Relaxed structures from a DFT study of Co(CO)3(NO) adsorbed on Co(0001)

They can include metastable forms and reference structures, such as a clean host or a free molecule. Learned potentials proposed many of the starting structures, and made any amorphous part.

A slab (C3Co65NO4, net moment 101.5 μB), relaxed in rev-vdW-DF2 with the first 32 atoms held:
73
Lattice="9.913 0 0 -4.9565 8.5849 0 0 0 25" pbc="T T F"
Co 0 1.431 6
Co 2.478 1.431 6
Co 4.957 1.431 6
Co 7.435 1.431 6
Co -1.239 3.577 6
Co 1.239 3.577 6
Co 3.717 3.577 6
Co 6.196 3.577 6
Co -2.478 5.723 6
Co 0 5.723 6
Co 2.478 5.723 6
Co 4.957 5.723 6
Co -3.717 7.87 6
Co -1.239 7.87 6
Co 1.239 7.87 6
Co 3.717 7.87 6
Co 1.239 0.715 8.001
Co 3.717 0.715 8.001
Co 6.196 0.715 8.001
Co 8.674 0.715 8.001
Co 0 2.862 8.001
Co 2.478 2.862 8.001
Co 4.957 2.862 8.001
Co 7.435 2.862 8.001
Co -1.239 5.008 8.001
Co 1.239 5.008 8.001
Co 3.717 5.008 8.001
Co 6.196 5.008 8.001
Co -2.478 7.154 8.001
Co 0 7.154 8.001
Co 2.478 7.154 8.001
Co 4.957 7.154 8.001
Co -0.005 1.418 10.035
Co 2.484 1.442 10.035
Co 4.96 1.432 10.029
Co -1.239 3.565 10.018
Co 3.716 3.57 10.044
Co 6.211 3.576 10.043
Co -2.498 5.736 9.999
Co 0.013 5.726 9.996
Co 2.468 5.71 10.049
Co 4.953 5.723 10.033
Co -3.717 7.861 10.033
Co -1.245 7.86 10.041
Co 1.244 7.875 10.027
Co 3.713 7.876 10.044
Co 7.446 1.436 10.066
Co 1.25 3.576 10.055
Co 1.268 0.677 11.937
Co -1.23 5.041 11.897
Co 3.73 0.698 11.96
Co 6.179 0.72 11.966
Co 8.678 0.673 12.041
Co 0.012 2.834 11.999
Co 2.523 2.842 12.037
Co 4.995 2.862 11.959
Co 3.733 5.014 11.963
Co 6.179 4.992 12.036
Co 2.461 7.125 11.966
Co 0.031 7.169 11.952
Co 4.935 7.151 11.964
Co 7.463 2.857 12.065
Co 1.192 5.017 12.072
Co -2.475 7.173 12.062
N -2.398 5.667 13.166
C 1.101 3.703 13.51
C 8.55 2.266 13.567
O 2.079 3.161 14.049
Co -0.703 3.982 14.016
O 8.577 1.18 14.142
O -2.113 5.371 14.38
C -0.394 3.654 15.735
O -0.165 3.417 16.834

A slab (C3Co65NO4, net moment 101.5 μB), relaxed in rev-vdW-DF2 with the first 32 atoms held:
73
Lattice="9.913 0 0 -4.9565 8.5849 0 0 0 25" pbc="T T F"
Co 0 1.431 6
Co 2.478 1.431 6
Co 4.957 1.431 6
Co 7.435 1.431 6
Co -1.239 3.577 6
Co 1.239 3.577 6
Co 3.717 3.577 6
Co 6.196 3.577 6
Co -2.478 5.723 6
Co 0 5.723 6
Co 2.478 5.723 6
Co 4.957 5.723 6
Co -3.717 7.87 6
Co -1.239 7.87 6
Co 1.239 7.87 6
Co 3.717 7.87 6
Co 1.239 0.715 8.001
Co 3.717 0.715 8.001
Co 6.196 0.715 8.001
Co 8.674 0.715 8.001
Co 0 2.862 8.001
Co 2.478 2.862 8.001
Co 4.957 2.862 8.001
Co 7.435 2.862 8.001
Co -1.239 5.008 8.001
Co 1.239 5.008 8.001
Co 3.717 5.008 8.001
Co 6.196 5.008 8.001
Co -2.478 7.154 8.001
Co 0 7.154 8.001
Co 2.478 7.154 8.001
Co 4.957 7.154 8.001
Co 0.008 1.421 10.045
Co 2.463 1.43 10.036
Co 4.957 1.438 10.048
Co 7.429 1.426 10.039
Co -1.245 3.565 10.023
Co 1.237 3.579 10.028
Co 3.729 3.57 10.029
Co 6.189 3.575 10.047
Co -2.479 5.737 10.023
Co 0.003 5.692 10.006
Co 2.473 5.719 10.047
Co 4.961 5.725 10.023
Co -1.245 7.88 10.001
Co 1.252 7.883 10.015
Co 3.718 7.867 10.026
Co -3.703 7.872 10.069
Co 2.459 2.899 11.937
Co 0.026 7.096 11.9
Co 1.2 0.73 12.039
Co 3.704 0.734 11.995
Co 8.637 0.7 11.959
Co -0.007 2.875 11.965
Co 4.959 2.905 12.035
Co 7.448 2.859 11.96
Co -1.258 4.983 11.953
Co 3.74 5.01 11.95
Co 6.218 5.042 11.958
Co 4.95 7.14 11.964
Co 6.191 0.716 12.057
Co 1.248 5 12.09
Co -2.392 7.149 12.08
Co 2.501 7.137 12.059
N 1.152 6.506 13.217
C 5.009 1.269 13.512
C -2.418 8.403 13.544
Co -0.608 8.142 14.018
O 1.573 0.374 14.08
O 5.002 2.362 14.089
O 0.837 6.805 14.419
C -0.89 8.53 15.728
O 3.863 0.232 16.82

A slab (C3Co65NO4, net moment 101.3 μB), relaxed in rev-vdW-DF2 with the first 32 atoms held:
73
Lattice="9.913 0 0 -4.9565 8.5849 0 0 0 25" pbc="T T F"
Co 0 1.431 6
Co 2.478 1.431 6
Co 4.957 1.431 6
Co 7.435 1.431 6
Co -1.239 3.577 6
Co 1.239 3.577 6
Co 3.717 3.577 6
Co 6.196 3.577 6
Co -2.478 5.723 6
Co 0 5.723 6
Co 2.478 5.723 6
Co 4.957 5.723 6
Co -3.717 7.87 6
Co -1.239 7.87 6
Co 1.239 7.87 6
Co 3.717 7.87 6
Co 1.239 0.715 8.001
Co 3.717 0.715 8.001
Co 6.196 0.715 8.001
Co 8.674 0.715 8.001
Co 0 2.862 8.001
Co 2.478 2.862 8.001
Co 4.957 2.862 8.001
Co 7.435 2.862 8.001
Co -1.239 5.008 8.001
Co 1.239 5.008 8.001
Co 3.717 5.008 8.001
Co 6.196 5.008 8.001
Co -2.478 7.154 8.001
Co 0 7.154 8.001
Co 2.478 7.154 8.001
Co 4.957 7.154 8.001
Co 0.001 1.426 10.027
Co 4.967 1.419 10.018
Co 7.431 1.427 10.044
Co -1.235 3.574 10.035
Co 1.248 3.565 10.033
Co 3.693 3.569 10.017
Co 6.202 3.575 10.027
Co -2.474 5.722 10.033
Co 0.004 5.722 10.03
Co 2.488 5.732 10.037
Co 4.963 5.721 10.021
Co -3.71 7.872 10.031
Co -1.225 7.868 10.032
Co 3.713 7.863 10.041
Co 2.491 1.441 10.058
Co 1.258 7.87 10.067
Co 1.229 5.003 11.941
Co 4.981 7.159 11.949
Co 1.243 0.706 11.962
Co 3.705 0.689 12.028
Co 8.665 0.716 11.957
Co -0.019 2.854 11.968
Co 4.941 2.91 11.972
Co 7.454 2.883 11.965
Co -1.242 5.013 11.97
Co 3.771 5.018 11.991
Co 6.211 5.005 11.973
Co -0.012 7.13 11.968
Co -2.47 7.157 11.969
Co 6.216 0.729 12.076
Co 2.42 2.86 12.073
Co 2.475 7.163 12.053
N 4.939 1.528 13.171
C 3.22 5.434 13.706
C 2.03 2.827 13.913
Co 3.755 3.68 14.086
O 2.723 6.418 14.213
O 4.703 1.869 14.379
O 1.224 2.509 14.716
C 3.75 4.017 15.83
O 3.717 4.269 16.949

A slab (C3Co65NO4, net moment 101 μB), relaxed in rev-vdW-DF2 with the first 32 atoms held:
73
Lattice="9.913 0 0 -4.9565 8.5849 0 0 0 25" pbc="T T F"
Co 0 1.431 6
Co 2.478 1.431 6
Co 4.957 1.431 6
Co 7.435 1.431 6
Co -1.239 3.577 6
Co 1.239 3.577 6
Co 3.717 3.577 6
Co 6.196 3.577 6
Co -2.478 5.723 6
Co 0 5.723 6
Co 2.478 5.723 6
Co 4.957 5.723 6
Co -3.717 7.87 6
Co -1.239 7.87 6
Co 1.239 7.87 6
Co 3.717 7.87 6
Co 1.239 0.715 8.001
Co 3.717 0.715 8.001
Co 6.196 0.715 8.001
Co 8.674 0.715 8.001
Co 0 2.862 8.001
Co 2.478 2.862 8.001
Co 4.957 2.862 8.001
Co 7.435 2.862 8.001
Co -1.239 5.008 8.001
Co 1.239 5.008 8.001
Co 3.717 5.008 8.001
Co 6.196 5.008 8.001
Co -2.478 7.154 8.001
Co 0 7.154 8.001
Co 2.478 7.154 8.001
Co 4.957 7.154 8.001
Co 0.002 1.427 10.021
Co 2.466 1.427 10.022
Co 4.93 1.444 9.998
Co 7.454 1.438 10.014
Co -1.242 3.574 10.03
Co 1.235 3.589 10.042
Co 3.722 3.569 10.027
Co 6.189 3.564 10.04
Co -2.471 5.718 10.014
Co 2.478 5.71 10.037
Co 4.963 5.731 10.028
Co 1.241 7.85 9.998
Co -3.721 7.861 10.038
Co -1.228 7.859 10.044
Co 3.729 7.859 10.029
Co 0.007 5.736 10.071
Co 1.239 0.73 11.946
Co 6.153 0.749 11.868
Co 3.746 4.966 11.938
Co 6.211 5.006 11.946
Co 3.681 0.735 11.996
Co 8.691 0.739 12.005
Co -0.022 2.845 11.956
Co 2.486 2.854 11.953
Co -1.257 4.984 11.96
Co 1.238 4.987 12.032
Co -2.482 7.13 12.002
Co 2.471 7.15 12.005
Co 5.006 7.113 12.047
Co 4.972 2.86 12.077
Co 7.411 2.872 12.056
Co 0.002 7.19 12.237
C 6.173 2.001 13.32
C -1.355 7.842 13.409
N 3.403 8.145 13.406
C 1.146 6.456 13.592
O 4.347 7.424 13.925
Co 1.629 8.245 13.91
O 1.219 5.454 14.285
O 6.272 1.57 14.482
O -1.536 8.042 14.571

A slab (C3Co65NO4, net moment 101.5 μB), relaxed in rev-vdW-DF2 with the first 32 atoms held:
73
Lattice="9.913 0 0 -4.9565 8.5849 0 0 0 25" pbc="T T F"
Co 0 1.431 6
Co 2.478 1.431 6
Co 4.957 1.431 6
Co 7.435 1.431 6
Co -1.239 3.577 6
Co 1.239 3.577 6
Co 3.717 3.577 6
Co 6.196 3.577 6
Co -2.478 5.723 6
Co 0 5.723 6
Co 2.478 5.723 6
Co 4.957 5.723 6
Co -3.717 7.87 6
Co -1.239 7.87 6
Co 1.239 7.87 6
Co 3.717 7.87 6
Co 1.239 0.715 8.001
Co 3.717 0.715 8.001
Co 6.196 0.715 8.001
Co 8.674 0.715 8.001
Co 0 2.862 8.001
Co 2.478 2.862 8.001
Co 4.957 2.862 8.001
Co 7.435 2.862 8.001
Co -1.239 5.008 8.001
Co 1.239 5.008 8.001
Co 3.717 5.008 8.001
Co 6.196 5.008 8.001
Co -2.478 7.154 8.001
Co 0 7.154 8.001
Co 2.478 7.154 8.001
Co 4.957 7.154 8.001
Co 2.477 1.433 10.023
Co 4.963 1.441 10.023
Co 7.453 1.412 10.028
Co -1.252 3.587 10.039
Co 1.232 3.573 10.02
Co 3.72 3.574 10.035
Co 0.01 5.722 10.002
Co 2.491 5.72 10.027
Co -3.709 7.868 10.034
Co -1.242 7.864 10.033
Co 1.249 7.866 10.015
Co 3.731 7.874 10.03
Co -0.01 1.443 10.064
Co 6.197 3.578 10.054
Co -2.481 5.724 10.059
Co 4.978 5.708 10.052
Co 3.712 0.727 11.938
Co 6.182 0.69 11.931
Co 0.038 7.175 11.935
Co 8.687 0.64 12.049
Co 1.244 0.742 11.953
Co 4.903 2.841 12.006
Co 7.402 2.791 12.013
Co 2.431 2.871 11.95
Co 1.248 5.003 11.955
Co 3.709 5.017 11.961
Co -1.165 5.126 11.99
Co 2.486 7.138 11.958
Co 4.968 7.127 11.953
Co -2.493 7.206 12.022
Co -0.046 2.925 12.083
Co 6.202 4.985 12.137
N -1.219 2.436 13.438
C 6.064 3.632 13.567
C -1.887 5.844 13.612
O 8.727 1.235 13.933
Co -2.074 4.024 13.977
O 5.128 3.092 14.146
O -2.03 6.946 14.12
C -2.096 4.046 15.741
O -2.137 4.069 16.89
